Relaxed structures from a DFT study of H2S adsorbed on bare AlN(10-10)

They can include metastable forms and reference structures, such as a clean host or a free molecule. Learned potentials proposed many of the starting structures, and made any amorphous part.

A slab (Al48H2N48S), relaxed in r2SCAN+rVV10 with the first 48 atoms held:
99
Lattice="10.556 0 0 -4.6852 8.7729 0 0 0 26" pbc="T T F"
N 8.3 0.931 5.001
N 0.482 2.393 5
N 3.22 3.856 5
N 5.958 5.318 5
N -1.861 6.78 5
N 0.877 8.242 5
Al 1.306 0.851 5.201
Al 4.044 2.313 5.201
Al 6.782 3.775 5.202
Al -1.037 5.237 5.201
Al 1.701 6.699 5.201
Al 4.439 8.161 5.201
Al 6.656 0.716 5.763
N 3.024 0.928 5.84
Al -1.162 2.178 5.763
N 5.762 2.39 5.841
Al 1.576 3.64 5.763
N -2.057 3.853 5.841
Al 4.313 5.102 5.763
N 0.681 5.315 5.84
Al -3.505 6.564 5.763
N 3.419 6.777 5.84
Al -0.767 8.026 5.763
N -4.399 8.239 5.84
N 6.92 0.221 7.64
N -0.898 1.683 7.64
N 1.84 3.146 7.64
N 4.577 4.608 7.64
N -3.241 6.07 7.64
N -0.503 7.532 7.64
Al -0.009 0.019 7.68
Al 2.728 1.482 7.68
Al 5.466 2.944 7.681
Al -2.352 4.406 7.681
Al 0.386 5.868 7.68
Al 3.123 7.33 7.68
Al 5.277 0.003 8.512
N 1.644 0.218 8.535
Al 8.015 1.465 8.512
N 4.381 1.681 8.535
Al 0.197 2.927 8.512
N 7.119 3.143 8.536
Al 2.934 4.389 8.512
N -0.699 4.605 8.535
Al 5.673 5.851 8.512
N 2.038 6.067 8.535
Al -2.146 7.314 8.512
N 4.777 7.529 8.535
Al 1.363 0.737 10.346
N 8.29 0.95 10.315
Al 4.101 2.191 10.344
N 0.462 2.406 10.323
Al 6.845 3.654 10.344
N 3.197 3.87 10.323
Al -0.967 5.121 10.343
N 5.946 5.335 10.322
Al 1.764 6.589 10.347
N -1.86 6.805 10.32
Al 4.494 8.058 10.335
N 0.882 8.269 10.331
Al 6.659 0.765 11.214
N 3.003 0.949 11.222
Al 9.358 2.208 11.202
N 5.742 2.413 11.202
Al 1.541 3.664 11.188
N -2.067 3.883 11.198
Al 4.287 5.128 11.161
N 0.676 5.342 11.22
Al -3.512 6.597 11.158
N 3.422 6.808 11.234
Al -0.772 8.068 11.182
N 6.132 8.249 11.229
N 6.963 0.233 13.043
N 9.64 1.655 13.004
N 1.829 3.11 13.034
N 4.561 4.57 12.988
N -3.205 6.061 12.984
N -0.472 7.516 13.023
Al 0.03 0.036 13.053
Al 2.744 1.447 13.104
Al 5.485 2.893 13.064
Al -2.322 4.362 13.062
Al 0.404 5.829 13.1
Al 3.089 7.31 13.063
Al 5.69 5.817 13.639
Al -2.188 7.433 13.648
Al 5.244 0.127 13.674
Al 0.102 3.014 13.704
Al 2.854 4.492 13.651
N 7.088 3.199 13.825
N -0.69 4.585 13.845
N 1.647 0.188 13.863
N 4.391 1.66 13.851
N 2.058 6.049 13.864
N 4.829 7.433 13.886
Al 7.968 1.613 13.956
H 4.656 7.714 14.856
S 8.642 1.041 16.043
H 7.713 1.787 16.662

A slab (Al48H2N48S), relaxed in r2SCAN+rVV10 with the first 48 atoms held:
99
Lattice="10.556 0 0 -4.6852 8.7729 0 0 0 26" pbc="T T F"
N 8.3 0.931 5.001
N 0.482 2.393 5
N 3.22 3.856 5
N 5.958 5.318 5
N -1.861 6.78 5
N 0.877 8.242 5
Al 1.306 0.851 5.201
Al 4.044 2.313 5.201
Al 6.782 3.775 5.202
Al -1.037 5.237 5.201
Al 1.701 6.699 5.201
Al 4.439 8.161 5.201
Al 6.656 0.716 5.763
N 3.024 0.928 5.84
Al -1.162 2.178 5.763
N 5.762 2.39 5.841
Al 1.576 3.64 5.763
N -2.057 3.853 5.841
Al 4.313 5.102 5.763
N 0.681 5.315 5.84
Al -3.505 6.564 5.763
N 3.419 6.777 5.84
Al -0.767 8.026 5.763
N -4.399 8.239 5.84
N 6.92 0.221 7.64
N -0.898 1.683 7.64
N 1.84 3.146 7.64
N 4.577 4.608 7.64
N -3.241 6.07 7.64
N -0.503 7.532 7.64
Al -0.009 0.019 7.68
Al 2.728 1.482 7.68
Al 5.466 2.944 7.681
Al -2.352 4.406 7.681
Al 0.386 5.868 7.68
Al 3.123 7.33 7.68
Al 5.277 0.003 8.512
N 1.644 0.218 8.535
Al 8.015 1.465 8.512
N 4.381 1.681 8.535
Al 0.197 2.927 8.512
N 7.119 3.143 8.536
Al 2.934 4.389 8.512
N -0.699 4.605 8.535
Al 5.673 5.851 8.512
N 2.038 6.067 8.535
Al -2.146 7.314 8.512
N 4.777 7.529 8.535
Al 1.366 0.739 10.333
N 8.289 0.945 10.327
Al 4.107 2.193 10.344
N 0.471 2.413 10.324
Al 6.837 3.662 10.346
N 3.214 3.872 10.327
Al -0.977 5.125 10.343
N 5.949 5.343 10.325
Al 1.764 6.59 10.345
N -1.87 6.797 10.311
Al 4.503 8.041 10.344
N 0.86 8.263 10.324
Al 6.631 0.746 11.187
N 2.999 0.944 11.218
Al 9.367 2.218 11.171
N 5.744 2.413 11.221
Al 1.557 3.684 11.171
N 8.483 3.876 11.209
Al 4.302 5.14 11.187
N 0.671 5.342 11.209
Al -3.503 6.596 11.198
N 3.41 6.804 11.221
Al -0.794 8.042 11.198
N -4.399 8.268 11.218
N 6.928 0.196 13.031
Al 2.786 1.462 13.04
N -0.877 1.654 13.021
N 1.852 3.111 13.02
N 4.594 4.587 13.031
N -3.225 6.073 13.002
N -0.514 7.521 13.001
Al 5.845 8.734 13.04
Al 5.483 2.907 13.103
Al 8.201 4.392 13.081
Al 0.399 5.863 13.081
Al 3.145 7.296 13.102
Al 0.115 3.08 13.614
Al 5.204 0.093 13.685
Al 7.951 1.584 13.659
Al 2.872 4.509 13.659
Al 5.638 5.962 13.685
N 7.131 3.126 13.847
N -0.702 4.61 13.818
N 2.046 6.048 13.847
N 1.66 0.187 13.859
N 4.387 1.653 13.865
N 4.796 7.509 13.864
Al -2.123 7.272 13.952
H 1.519 0.452 14.835
S -1.842 6.756 16.109
H -2.427 7.866 16.595

A slab (Al48H2N48S), relaxed in r2SCAN+rVV10 with the first 48 atoms held:
99
Lattice="10.556 0 0 -4.6852 8.7729 0 0 0 26" pbc="T T F"
N 8.3 0.931 5.001
N 0.482 2.393 5
N 3.22 3.856 5
N 5.958 5.318 5
N -1.861 6.78 5
N 0.877 8.242 5
Al 1.306 0.851 5.201
Al 4.044 2.313 5.201
Al 6.782 3.775 5.202
Al -1.037 5.237 5.201
Al 1.701 6.699 5.201
Al 4.439 8.161 5.201
Al 6.656 0.716 5.763
N 3.024 0.928 5.84
Al -1.162 2.178 5.763
N 5.762 2.39 5.841
Al 1.576 3.64 5.763
N -2.057 3.853 5.841
Al 4.313 5.102 5.763
N 0.681 5.315 5.84
Al -3.505 6.564 5.763
N 3.419 6.777 5.84
Al -0.767 8.026 5.763
N -4.399 8.239 5.84
N 6.92 0.221 7.64
N -0.898 1.683 7.64
N 1.84 3.146 7.64
N 4.577 4.608 7.64
N -3.241 6.07 7.64
N -0.503 7.532 7.64
Al -0.009 0.019 7.68
Al 2.728 1.482 7.68
Al 5.466 2.944 7.681
Al -2.352 4.406 7.681
Al 0.386 5.868 7.68
Al 3.123 7.33 7.68
Al 5.277 0.003 8.512
N 1.644 0.218 8.535
Al 8.015 1.465 8.512
N 4.381 1.681 8.535
Al 0.197 2.927 8.512
N 7.119 3.143 8.536
Al 2.934 4.389 8.512
N -0.699 4.605 8.535
Al 5.673 5.851 8.512
N 2.038 6.067 8.535
Al -2.146 7.314 8.512
N 4.777 7.529 8.535
Al 1.362 0.747 10.335
N 8.305 0.958 10.331
Al 4.1 2.2 10.346
N 0.472 2.412 10.315
Al 6.839 3.653 10.345
N 3.199 3.868 10.324
Al -0.973 5.116 10.343
N 5.935 5.332 10.323
Al 1.771 6.583 10.343
N -1.873 6.798 10.322
Al 4.502 8.051 10.347
N 0.877 8.267 10.32
Al 6.651 0.757 11.182
N 2.999 0.938 11.229
Al -1.159 2.227 11.214
N 5.741 2.411 11.222
Al 1.54 3.67 11.203
N 8.48 3.875 11.202
Al 4.279 5.126 11.188
N 0.671 5.345 11.198
Al 7.025 6.59 11.162
N 3.414 6.804 11.22
Al -0.775 8.059 11.158
N -4.396 8.27 11.234
N 6.951 0.205 13.022
N -0.855 1.695 13.043
N 1.822 3.117 13.005
N 4.566 4.572 13.034
N 7.299 6.032 12.988
N -0.467 7.523 12.984
Al 2.768 1.497 13.053
Al 5.482 2.909 13.104
Al 8.223 4.354 13.065
Al 0.416 5.824 13.063
Al 3.142 7.291 13.1
Al 5.827 8.771 13.063
Al 5.235 0.122 13.648
Al -2.128 7.279 13.64
Al 7.982 1.589 13.674
Al 2.84 4.476 13.704
Al 5.592 5.954 13.651
N -0.73 4.66 13.825
N 2.047 6.047 13.845
N 1.696 0.122 13.887
N 4.385 1.65 13.863
N 7.129 3.122 13.851
N 4.796 7.511 13.864
Al 0.149 3.075 13.956
H 1.521 0.403 14.856
S 0.826 2.501 16.043
H -0.109 3.235 16.666

A slab (Al48H2N48S), relaxed in r2SCAN+rVV10 with the first 48 atoms held:
99
Lattice="10.556 0 0 -4.6852 8.7729 0 0 0 26" pbc="T T F"
N 8.3 0.931 5.001
N 0.482 2.393 5
N 3.22 3.856 5
N 5.958 5.318 5
N -1.861 6.78 5
N 0.877 8.242 5
Al 1.306 0.851 5.201
Al 4.044 2.313 5.201
Al 6.782 3.775 5.202
Al -1.037 5.237 5.201
Al 1.701 6.699 5.201
Al 4.439 8.161 5.201
Al 6.656 0.716 5.763
N 3.024 0.928 5.84
Al -1.162 2.178 5.763
N 5.762 2.39 5.841
Al 1.576 3.64 5.763
N -2.057 3.853 5.841
Al 4.313 5.102 5.763
N 0.681 5.315 5.84
Al -3.505 6.564 5.763
N 3.419 6.777 5.84
Al -0.767 8.026 5.763
N -4.399 8.239 5.84
N 6.92 0.221 7.64
N -0.898 1.683 7.64
N 1.84 3.146 7.64
N 4.577 4.608 7.64
N -3.241 6.07 7.64
N -0.503 7.532 7.64
Al -0.009 0.019 7.68
Al 2.728 1.482 7.68
Al 5.466 2.944 7.681
Al -2.352 4.406 7.681
Al 0.386 5.868 7.68
Al 3.123 7.33 7.68
Al 5.277 0.003 8.512
N 1.644 0.218 8.535
Al 8.015 1.465 8.512
N 4.381 1.681 8.535
Al 0.197 2.927 8.512
N 7.119 3.143 8.536
Al 2.934 4.389 8.512
N -0.699 4.605 8.535
Al 5.673 5.851 8.512
N 2.038 6.067 8.535
Al -2.146 7.314 8.512
N 4.777 7.529 8.535
Al 1.376 0.735 10.343
N 8.288 0.949 10.322
Al 4.106 2.202 10.348
N 0.483 2.418 10.32
Al 6.837 3.671 10.336
N 3.224 3.883 10.332
Al -0.98 5.124 10.346
N 5.947 5.336 10.315
Al 1.758 6.577 10.344
N -1.881 6.792 10.323
Al 4.502 8.04 10.343
N 0.855 8.256 10.324
Al 6.63 0.742 11.162
N 3.019 0.956 11.22
Al -1.17 2.209 11.158
N 5.764 2.422 11.235
Al 1.571 3.681 11.182
N 8.475 3.862 11.228
Al 4.317 5.151 11.215
N 0.66 5.336 11.222
Al 7.016 6.594 11.202
N 3.4 6.799 11.201
Al -0.802 8.05 11.189
N -4.41 8.269 11.197
N 6.904 0.184 12.989
N -0.862 1.674 12.984
N 1.871 3.129 13.022
N 4.622 4.62 13.046
N 7.298 6.042 13.001
N -0.515 7.496 13.035
Al 2.746 1.442 13.1
Al 5.432 2.923 13.064
Al -2.313 4.421 13.052
Al 0.401 5.833 13.105
Al 3.143 7.278 13.064
Al -4.664 8.748 13.062
Al 8.032 1.43 13.64
Al 0.154 3.046 13.648
Al 5.196 0.105 13.652
Al 2.901 4.513 13.674
Al -2.242 7.399 13.708
N 1.652 0.198 13.845
N 4.745 7.584 13.825
N 4.4 1.663 13.865
N 7.171 3.046 13.886
N -0.696 4.574 13.863
N 2.048 6.046 13.851
Al 5.628 6.001 13.955
H 6.998 3.331 14.855
S 6.339 5.449 16.038
H 5.397 6.166 16.67

A slab (Al48H2N48S), relaxed in r2SCAN+rVV10 with the first 48 atoms held:
99
Lattice="10.556 0 0 -4.6852 8.7729 0 0 0 26" pbc="T T F"
N 8.3 0.931 5.001
N 0.482 2.393 5
N 3.22 3.856 5
N 5.958 5.318 5
N -1.861 6.78 5
N 0.877 8.242 5
Al 1.306 0.851 5.201
Al 4.044 2.313 5.201
Al 6.782 3.775 5.202
Al -1.037 5.237 5.201
Al 1.701 6.699 5.201
Al 4.439 8.161 5.201
Al 6.656 0.716 5.763
N 3.024 0.928 5.84
Al -1.162 2.178 5.763
N 5.762 2.39 5.841
Al 1.576 3.64 5.763
N -2.057 3.853 5.841
Al 4.313 5.102 5.763
N 0.681 5.315 5.84
Al -3.505 6.564 5.763
N 3.419 6.777 5.84
Al -0.767 8.026 5.763
N -4.399 8.239 5.84
N 6.92 0.221 7.64
N -0.898 1.683 7.64
N 1.84 3.146 7.64
N 4.577 4.608 7.64
N -3.241 6.07 7.64
N -0.503 7.532 7.64
Al -0.009 0.019 7.68
Al 2.728 1.482 7.68
Al 5.466 2.944 7.681
Al -2.352 4.406 7.681
Al 0.386 5.868 7.68
Al 3.123 7.33 7.68
Al 5.277 0.003 8.512
N 1.644 0.218 8.535
Al 8.015 1.465 8.512
N 4.381 1.681 8.535
Al 0.197 2.927 8.512
N 7.119 3.143 8.536
Al 2.934 4.389 8.512
N -0.699 4.605 8.535
Al 5.673 5.851 8.512
N 2.038 6.067 8.535
Al -2.146 7.314 8.512
N 4.777 7.529 8.535
Al 1.37 0.729 10.343
N 8.278 0.945 10.323
Al 4.113 2.197 10.343
N 0.47 2.411 10.322
Al 6.844 3.665 10.348
N 3.22 3.881 10.32
Al -0.981 5.133 10.335
N 5.962 5.345 10.331
Al 1.758 6.586 10.346
N -1.871 6.798 10.315
Al 4.496 8.04 10.344
N 0.857 8.254 10.324
Al 6.622 0.74 11.188
N 3.014 0.958 11.198
Al 9.368 2.204 11.162
N 5.756 2.418 11.22
Al 1.568 3.672 11.158
N -2.053 3.884 11.234
Al 4.309 5.144 11.182
N 0.656 5.325 11.229
Al -3.502 6.613 11.214
N 3.398 6.798 11.221
Al -0.803 8.056 11.203
N 6.138 8.262 11.201
N 6.909 0.186 13.034
N 9.642 1.646 12.988
N 1.876 3.136 12.984
N 4.609 4.591 13.023
N -3.198 6.081 13.042
N -0.521 7.504 13.005
Al 2.759 1.438 13.062
Al 5.484 2.905 13.1
Al 8.169 4.385 13.064
Al 0.425 5.884 13.054
Al 3.14 7.295 13.104
Al 5.88 8.741 13.064
Al 0.215 2.892 13.64
Al 2.892 4.508 13.648
Al 5.183 0.089 13.703
Al 7.935 1.567 13.651
Al 5.64 5.976 13.674
N 1.612 0.274 13.825
N 4.39 1.661 13.846
N 7.138 3.125 13.864
N -0.647 4.508 13.887
N 2.043 6.037 13.863
N 4.786 7.509 13.851
Al -2.194 7.462 13.956
H -0.82 4.789 14.856
S -1.524 6.885 16.044
H -2.45 7.634 16.663

A slab (Al48H2N48S), relaxed in r2SCAN+rVV10 with the first 48 atoms held:
99
Lattice="10.556 0 0 -4.6852 8.7729 0 0 0 26" pbc="T T F"
N 8.3 0.931 5.001
N 0.482 2.393 5
N 3.22 3.856 5
N 5.958 5.318 5
N -1.861 6.78 5
N 0.877 8.242 5
Al 1.306 0.851 5.201
Al 4.044 2.313 5.201
Al 6.782 3.775 5.202
Al -1.037 5.237 5.201
Al 1.701 6.699 5.201
Al 4.439 8.161 5.201
Al 6.656 0.716 5.763
N 3.024 0.928 5.84
Al -1.162 2.178 5.763
N 5.762 2.39 5.841
Al 1.576 3.64 5.763
N -2.057 3.853 5.841
Al 4.313 5.102 5.763
N 0.681 5.315 5.84
Al -3.505 6.564 5.763
N 3.419 6.777 5.84
Al -0.767 8.026 5.763
N -4.399 8.239 5.84
N 6.92 0.221 7.64
N -0.898 1.683 7.64
N 1.84 3.146 7.64
N 4.577 4.608 7.64
N -3.241 6.07 7.64
N -0.503 7.532 7.64
Al -0.009 0.019 7.68
Al 2.728 1.482 7.68
Al 5.466 2.944 7.681
Al -2.352 4.406 7.681
Al 0.386 5.868 7.68
Al 3.123 7.33 7.68
Al 5.277 0.003 8.512
N 1.644 0.218 8.535
Al 8.015 1.465 8.512
N 4.381 1.681 8.535
Al 0.197 2.927 8.512
N 7.119 3.143 8.536
Al 2.934 4.389 8.512
N -0.699 4.605 8.535
Al 5.673 5.851 8.512
N 2.038 6.067 8.535
Al -2.146 7.314 8.512
N 4.777 7.529 8.535
Al 1.369 0.729 10.343
N 8.278 0.945 10.323
Al 4.113 2.197 10.343
N 0.47 2.411 10.321
Al 6.844 3.664 10.348
N 3.22 3.88 10.32
Al -0.981 5.133 10.335
N 5.962 5.344 10.331
Al 1.758 6.586 10.346
N -1.871 6.798 10.315
Al 4.496 8.039 10.344
N 0.856 8.254 10.324
Al 6.622 0.739 11.188
N 3.013 0.958 11.198
Al 9.368 2.203 11.161
N 5.756 2.418 11.22
Al 1.568 3.672 11.158
N -2.053 3.883 11.234
Al 4.309 5.143 11.182
N 0.656 5.325 11.229
Al -3.502 6.613 11.214
N 3.398 6.798 11.221
Al -0.803 8.056 11.203
N 6.137 8.261 11.201
N 6.909 0.186 13.033
N 9.642 1.646 12.989
N 1.875 3.136 12.985
N 4.608 4.591 13.022
N -3.198 6.08 13.042
N -0.521 7.503 13.006
Al 2.758 1.437 13.063
Al 5.484 2.905 13.1
Al 8.169 4.385 13.063
Al 0.426 5.884 13.053
Al 3.14 7.295 13.104
Al 5.881 8.741 13.065
Al 0.213 2.895 13.639
Al 2.892 4.507 13.648
Al 5.184 0.09 13.702
Al 7.935 1.567 13.651
Al 5.639 5.975 13.674
N 1.613 0.272 13.824
N 4.39 1.661 13.846
N 7.138 3.124 13.864
N -0.647 4.509 13.886
N 2.043 6.036 13.863
N 4.786 7.508 13.851
Al -2.194 7.46 13.956
H -0.821 4.793 14.855
S -1.532 6.876 16.045
H -2.461 7.619 16.665

A slab (Al48H2N48S), relaxed in r2SCAN+rVV10 with the first 48 atoms held:
99
Lattice="10.556 0 0 -4.6852 8.7729 0 0 0 26" pbc="T T F"
N 8.3 0.93 5
N 0.48 2.39 5
N 3.22 3.86 5
N 5.96 5.32 5
N -1.86 6.78 5
N 0.88 8.24 5
Al 1.31 0.85 5.2
Al 4.04 2.31 5.2
Al 6.78 3.78 5.2
Al -1.04 5.24 5.2
Al 1.7 6.7 5.2
Al 4.44 8.16 5.2
Al 6.66 0.72 5.76
N 3.02 0.93 5.84
Al -1.16 2.18 5.76
N 5.76 2.39 5.84
Al 1.58 3.64 5.76
N 8.496 3.85 5.84
Al 4.31 5.1 5.76
N 0.68 5.32 5.84
Al -3.5 6.56 5.76
N 3.42 6.78 5.84
Al -0.77 8.03 5.76
N -4.4 8.24 5.84
N 6.92 0.22 7.64
N 9.656 1.68 7.64
N 1.84 3.15 7.64
N 4.58 4.61 7.64
N -3.24 6.07 7.64
N -0.5 7.53 7.64
Al -0.01 0.02 7.68
Al 2.73 1.48 7.68
Al 5.47 2.94 7.68
Al -2.35 4.41 7.68
Al 0.39 5.87 7.68
Al 3.12 7.33 7.68
Al 5.28 0 8.51
N 1.64 0.22 8.54
Al 8.02 1.46 8.51
N 4.38 1.68 8.54
Al 0.2 2.93 8.51
N 7.12 3.14 8.54
Al 2.93 4.39 8.51
N -0.7 4.61 8.54
Al 5.67 5.85 8.51
N 2.04 6.07 8.54
Al -2.15 7.31 8.51
N 4.78 7.53 8.54
Al 1.37 0.732 10.347
N 8.28 0.945 10.321
Al 4.112 2.199 10.347
N 0.474 2.415 10.321
Al 6.844 3.665 10.348
N 3.219 3.883 10.322
Al -0.982 5.135 10.339
N 5.958 5.342 10.323
N -1.872 6.8 10.315
Al 4.497 8.039 10.346
N 0.852 8.254 10.331
Al 1.758 6.587 10.352
Al 6.624 0.744 11.182
N 3.015 0.958 11.204
Al 9.371 2.203 11.158
N 5.755 2.42 11.224
Al 1.568 3.677 11.163
N -2.051 3.88 11.231
Al 4.312 5.144 11.188
N 0.653 5.331 11.237
Al -3.51 6.611 11.204
N 3.399 6.797 11.222
Al -0.81 8.053 11.213
N 6.138 8.265 11.201
N 6.916 0.187 13.023
N 9.645 1.649 12.985
N 1.879 3.139 12.989
N 4.612 4.598 13.034
N -3.208 6.07 13.006
N -0.537 7.504 13.043
Al 2.76 1.438 13.066
Al 5.486 2.912 13.106
Al 8.168 4.383 13.056
Al 0.421 5.886 13.066
Al 3.145 7.295 13.102
Al 5.88 8.744 13.065
Al 7.939 1.567 13.649
Al 0.216 2.894 13.641
Al 5.192 0.1 13.674
Al 2.894 4.514 13.652
Al 5.652 5.979 13.704
N 1.614 0.277 13.828
N 4.788 7.512 13.848
N 4.393 1.662 13.853
N 7.142 3.123 13.865
N -0.648 4.508 13.889
N 2.042 6.042 13.867
Al -2.243 7.437 13.957
H -0.785 4.809 14.858
S -2.137 6.557 16.044
H -2.226 7.743 16.667
